Relaxed crystal structures

V2Be3Si (Cmcm), relaxed in r2SCAN:
{"group": "Cmcm", "cell": {"a": 4.377, "b": 7.751, "c": 7.185}, "sites": [["Be", "4a", 0, 0, 0], ["Si", "4c", 0, 0.8239, 0.25], ["V", "8f", 0, 0.3308, 0.0642], ["Be", "8g", 0.2542, 0.0795, 0.25]]}

CrBe2 (P63/mmc), no spin, relaxed in r2SCAN:
{"group": "P6_3/mmc", "cell": {"a": 4.187, "c": 6.859}, "sites": [["Cr", "4f", "1/3", "2/3", 0.0619], ["Be", "2a", 0, 0, 0], ["Be", "6h", 0.8296, 0.6592, 0.25]]}

Cr2Be3Si (Cmcm), relaxed in r2SCAN:
{"group": "Cmcm", "cell": {"a": 4.308, "b": 7.696, "c": 7.173}, "sites": [["Be", "4a", 0, 0, 0], ["Si", "4c", 0, 0.8257, 0.25], ["Cr", "8f", 0, 0.3333, 0.0588], ["Be", "8g", 0.2534, 0.0794, 0.25]]}

Cr2Be3Si (Cmcm), no spin, relaxed in r2SCAN:
{"group": "Cmcm", "cell": {"a": 4.253, "b": 7.622, "c": 6.949}, "sites": [["Be", "4a", 0, 0, 0], ["Si", "4c", 0, 0.8234, 0.25], ["Cr", "8f", 0, 0.3314, 0.0624], ["Be", "8g", 0.2552, 0.078, 0.25]]}

V2Be3B (Cmcm), relaxed in r2SCAN:
{"group": "Cmcm", "cell": {"a": 4.214, "b": 7.381, "c": 6.873}, "sites": [["Be", "4a", 0, 0, 0], ["B", "4c", 0, 0.8246, 0.25], ["V", "8f", 0, 0.3307, 0.0663], ["Be", "8g", 0.2568, 0.085, 0.25]]}

V2Be2SiB (Cmcm), relaxed in r2SCAN:
{"group": "Cmcm", "cell": {"a": 4.276, "b": 7.594, "c": 7.055}, "sites": [["B", "4a", 0, 0, 0], ["Si", "4c", 0, 0.8263, 0.25], ["V", "8f", 0, 0.3329, 0.0643], ["Be", "8g", 0.2494, 0.0805, 0.25]]}
